Relaxed structures from a DFT study of Si on Al's site in AlN (P63mc)

They can include metastable forms, forms that only their symmetry keeps from distorting, and reference structures, such as a clean host or a free molecule. Many lattices were held, and may come from another functional. Learned potentials proposed many of the starting structures, and made any amorphous part.

A supercell with the defect (35 Al, 36 N and 1 Si atoms, charge +1), relaxed in r2SCAN:
72
Lattice="-7.7678 -2.6908 -4.9789 7.7678 2.6908 -4.9789 4.6607 -8.0725 4.9789" pbc="T T T"
N -1.563 -0.901 -8.075
N 1.55 -0.898 -8.058
Al -0.008 -1.797 -7.469
N 4.661 0.897 -5.676
N -1.563 -4.481 -5.562
N 1.554 -4.482 -5.569
N 4.66 -4.485 -5.568
N -3.108 -1.793 -5.583
N -0.01 -1.79 -5.561
N 3.104 -1.789 -5.569
Al 1.556 -6.272 -4.973
Al 4.665 -6.275 -4.979
Al -3.108 -3.574 -4.996
Al 0 -3.589 -4.982
Al 3.108 -3.589 -4.977
Al -1.567 -0.903 -4.995
Al 1.547 -0.897 -4.975
Al 4.66 -0.914 -4.987
Al 6.228 1.803 -4.987
N -4.649 -6.26 -3.079
N -1.561 -6.267 -3.077
N 1.558 -6.278 -3.074
N 4.68 -6.282 -3.077
N -0.002 -3.589 -3.081
N 3.111 -3.585 -3.077
N 6.226 -3.603 -3.078
N 1.532 -0.898 -3.074
N 4.657 -0.89 -3.096
N 7.766 -0.898 -3.075
N 7.863 -6.332 -3.046
N -3.108 -3.478 -3.047
N -1.649 -0.951 -3.047
Al -3.109 -7.179 -2.488
Al 0.001 -7.172 -2.491
Al 3.111 -7.177 -2.491
Al 6.214 -7.193 -2.481
Al -4.677 -4.477 -2.48
Al -1.539 -4.48 -2.48
Al 1.558 -4.484 -2.487
Al 4.662 -4.487 -2.486
Al 7.785 -4.472 -2.48
Si -3.107 -1.794 -2.479
Al -0.002 -1.813 -2.481
Al 3.102 -1.792 -2.491
Al 6.213 -1.798 -2.492
Al 9.326 -1.785 -2.49
Al 4.658 0.897 -2.494
N -1.545 -9.863 -0.58
N 0.002 -7.183 -0.583
N 3.108 -7.186 -0.583
N 6.218 -7.177 -0.592
N -1.554 -4.484 -0.59
N 1.555 -4.482 -0.587
N 4.661 -4.489 -0.587
N 7.771 -4.483 -0.59
N 10.875 -4.486 -0.59
N -0.003 -1.795 -0.591
N 3.113 -1.787 -0.583
Al 0.013 -8.975 -0.016
Al -1.554 -6.284 -0.001
Al 1.556 -6.275 -0.004
Al 4.66 -6.28 -0.001
Al 7.753 -6.268 -0.009
Al 0.003 -3.59 0.007
Al 3.111 -3.586 -0.002
Al 6.21 -3.587 -0.001
Al 1.553 -0.897 -0.001
N 1.558 -6.274 1.897
N 4.653 -6.295 1.902
N 7.771 -6.281 1.884
Al 3.094 -7.166 2.499
Al 6.214 -7.176 2.492

A supercell with the defect (35 Al, 36 N and 1 Si atoms, charge +1), relaxed in HSE06:
72
Lattice="-7.7678 -2.6908 -4.9789 7.7678 2.6908 -4.9789 4.6607 -8.0725 4.9789" pbc="T T T"
N -1.563 -0.902 -8.075
N 1.55 -0.898 -8.058
Al -0.008 -1.797 -7.469
N 4.661 0.897 -5.678
N -1.564 -4.481 -5.562
N 1.554 -4.482 -5.569
N 4.66 -4.485 -5.568
N -3.108 -1.793 -5.582
N -0.01 -1.789 -5.56
N 3.104 -1.789 -5.569
Al 1.556 -6.272 -4.973
Al 4.665 -6.275 -4.979
Al -3.108 -3.573 -4.996
Al 0 -3.59 -4.983
Al 3.108 -3.589 -4.977
Al -1.567 -0.903 -4.995
Al 1.547 -0.897 -4.975
Al 4.66 -0.913 -4.988
Al 6.228 1.803 -4.988
N -4.649 -6.259 -3.079
N -1.561 -6.266 -3.077
N 1.558 -6.278 -3.074
N 4.68 -6.282 -3.077
N -0.002 -3.589 -3.081
N 3.111 -3.585 -3.076
N 6.226 -3.603 -3.077
N 1.531 -0.898 -3.074
N 4.657 -0.889 -3.096
N 7.766 -0.898 -3.074
N 7.865 -6.333 -3.045
N -3.108 -3.476 -3.045
N -1.651 -0.952 -3.045
Al -3.11 -7.179 -2.488
Al 0.001 -7.172 -2.492
Al 3.112 -7.177 -2.492
Al 6.215 -7.193 -2.481
Al -4.677 -4.477 -2.48
Al -1.539 -4.479 -2.481
Al 1.559 -4.484 -2.488
Al 4.662 -4.487 -2.486
Al 7.786 -4.472 -2.48
Si -3.107 -1.794 -2.48
Al -0.003 -1.813 -2.481
Al 3.102 -1.792 -2.491
Al 6.213 -1.798 -2.492
Al 9.326 -1.785 -2.49
Al 4.658 0.898 -2.495
N -1.544 -9.863 -0.58
N 0.002 -7.184 -0.583
N 3.108 -7.186 -0.583
N 6.218 -7.177 -0.591
N -1.554 -4.484 -0.59
N 1.555 -4.482 -0.587
N 4.661 -4.488 -0.586
N 7.771 -4.483 -0.59
N 10.875 -4.486 -0.589
N -0.003 -1.795 -0.591
N 3.113 -1.786 -0.583
Al 0.013 -8.975 -0.016
Al -1.554 -6.284 -0.001
Al 1.556 -6.275 -0.004
Al 4.66 -6.28 -0.001
Al 7.754 -6.269 -0.01
Al 0.003 -3.591 0.007
Al 3.111 -3.586 -0.002
Al 6.21 -3.587 -0.001
Al 1.553 -0.897 -0.001
N 1.558 -6.274 1.897
N 4.653 -6.295 1.902
N 7.771 -6.281 1.883
Al 3.094 -7.166 2.499
Al 6.214 -7.176 2.492

A supercell with the defect (35 Al, 36 N and 1 Si atoms, charge +1), relaxed in PBEsol:
72
Lattice="-7.7678 -2.6908 -4.9789 7.7678 2.6908 -4.9789 4.6607 -8.0725 4.9789" pbc="T T T"
N -1.563 -0.902 -8.074
N 1.55 -0.898 -8.059
Al -0.008 -1.797 -7.469
N 4.661 0.898 -5.675
N -1.563 -4.482 -5.562
N 1.554 -4.482 -5.57
N 4.66 -4.485 -5.568
N -3.108 -1.793 -5.58
N -0.009 -1.789 -5.56
N 3.104 -1.789 -5.568
Al 1.556 -6.272 -4.973
Al 4.664 -6.275 -4.979
Al -3.108 -3.575 -4.995
Al 0 -3.59 -4.984
Al 3.108 -3.588 -4.978
Al -1.566 -0.903 -4.994
Al 1.548 -0.897 -4.975
Al 4.66 -0.912 -4.987
Al 6.227 1.802 -4.987
N -4.649 -6.26 -3.079
N -1.562 -6.267 -3.077
N 1.558 -6.278 -3.074
N 4.68 -6.282 -3.077
N -0.002 -3.589 -3.082
N 3.11 -3.584 -3.076
N 6.225 -3.603 -3.077
N 1.532 -0.897 -3.074
N 4.657 -0.889 -3.094
N 7.766 -0.898 -3.074
N 7.862 -6.331 -3.046
N -3.108 -3.479 -3.046
N -1.648 -0.951 -3.046
Al -3.11 -7.18 -2.489
Al 0.001 -7.172 -2.491
Al 3.112 -7.177 -2.492
Al 6.215 -7.192 -2.482
Al -4.676 -4.477 -2.481
Al -1.541 -4.48 -2.482
Al 1.558 -4.483 -2.488
Al 4.662 -4.486 -2.487
Al 7.785 -4.473 -2.482
Si -3.107 -1.794 -2.48
Al -0.004 -1.812 -2.482
Al 3.101 -1.792 -2.491
Al 6.212 -1.798 -2.492
Al 9.327 -1.785 -2.491
Al 4.659 0.898 -2.492
N -1.545 -9.863 -0.579
N 0.001 -7.183 -0.583
N 3.109 -7.185 -0.583
N 6.219 -7.177 -0.591
N -1.554 -4.484 -0.589
N 1.554 -4.482 -0.587
N 4.662 -4.489 -0.587
N 7.772 -4.483 -0.589
N 10.875 -4.486 -0.589
N -0.004 -1.796 -0.591
N 3.112 -1.787 -0.582
Al 0.012 -8.974 -0.015
Al -1.554 -6.283 -0.002
Al 1.556 -6.275 -0.005
Al 4.661 -6.28 -0.002
Al 7.755 -6.269 -0.009
Al 0.003 -3.59 0.006
Al 3.11 -3.586 -0.003
Al 6.211 -3.587 -0.002
Al 1.552 -0.897 -0.002
N 1.558 -6.274 1.897
N 4.654 -6.295 1.902
N 7.772 -6.281 1.885
Al 3.095 -7.167 2.498
Al 6.215 -7.176 2.492

A supercell with the defect (35 Al, 36 N and 1 Si atoms, charge +1), relaxed in RPBE:
72
Lattice="-7.7678 -2.6908 -4.9789 7.7678 2.6908 -4.9789 4.6607 -8.0725 4.9789" pbc="T T T"
N -1.563 -0.901 -8.074
N 1.549 -0.899 -8.058
Al -0.008 -1.797 -7.469
N 4.661 0.898 -5.673
N -1.563 -4.482 -5.562
N 1.554 -4.482 -5.569
N 4.66 -4.485 -5.568
N -3.108 -1.793 -5.58
N -0.009 -1.789 -5.56
N 3.104 -1.789 -5.568
Al 1.556 -6.272 -4.973
Al 4.664 -6.275 -4.979
Al -3.108 -3.575 -4.996
Al 0 -3.59 -4.984
Al 3.108 -3.589 -4.978
Al -1.566 -0.903 -4.995
Al 1.548 -0.897 -4.975
Al 4.66 -0.912 -4.987
Al 6.227 1.802 -4.987
N -4.649 -6.26 -3.079
N -1.562 -6.267 -3.077
N 1.558 -6.278 -3.073
N 4.68 -6.282 -3.077
N -0.002 -3.589 -3.082
N 3.111 -3.584 -3.076
N 6.225 -3.603 -3.077
N 1.532 -0.897 -3.074
N 4.657 -0.889 -3.094
N 7.766 -0.898 -3.073
N 7.861 -6.33 -3.046
N -3.108 -3.48 -3.047
N -1.647 -0.95 -3.047
Al -3.11 -7.18 -2.489
Al 0.001 -7.172 -2.492
Al 3.112 -7.177 -2.492
Al 6.215 -7.192 -2.482
Al -4.676 -4.477 -2.481
Al -1.54 -4.48 -2.482
Al 1.558 -4.483 -2.489
Al 4.662 -4.486 -2.487
Al 7.785 -4.472 -2.482
Si -3.107 -1.794 -2.48
Al -0.003 -1.813 -2.482
Al 3.101 -1.792 -2.491
Al 6.212 -1.798 -2.492
Al 9.327 -1.785 -2.491
Al 4.659 0.898 -2.493
N -1.545 -9.862 -0.579
N 0.001 -7.183 -0.582
N 3.109 -7.185 -0.583
N 6.219 -7.177 -0.591
N -1.554 -4.484 -0.589
N 1.554 -4.482 -0.587
N 4.661 -4.489 -0.586
N 7.772 -4.483 -0.589
N 10.875 -4.486 -0.589
N -0.003 -1.796 -0.591
N 3.112 -1.787 -0.582
Al 0.012 -8.974 -0.015
Al -1.554 -6.283 -0.002
Al 1.556 -6.275 -0.006
Al 4.661 -6.28 -0.002
Al 7.755 -6.269 -0.009
Al 0.003 -3.59 0.006
Al 3.11 -3.586 -0.004
Al 6.211 -3.587 -0.002
Al 1.552 -0.897 -0.002
N 1.558 -6.274 1.897
N 4.654 -6.295 1.902
N 7.772 -6.281 1.885
Al 3.095 -7.167 2.498
Al 6.215 -7.176 2.492
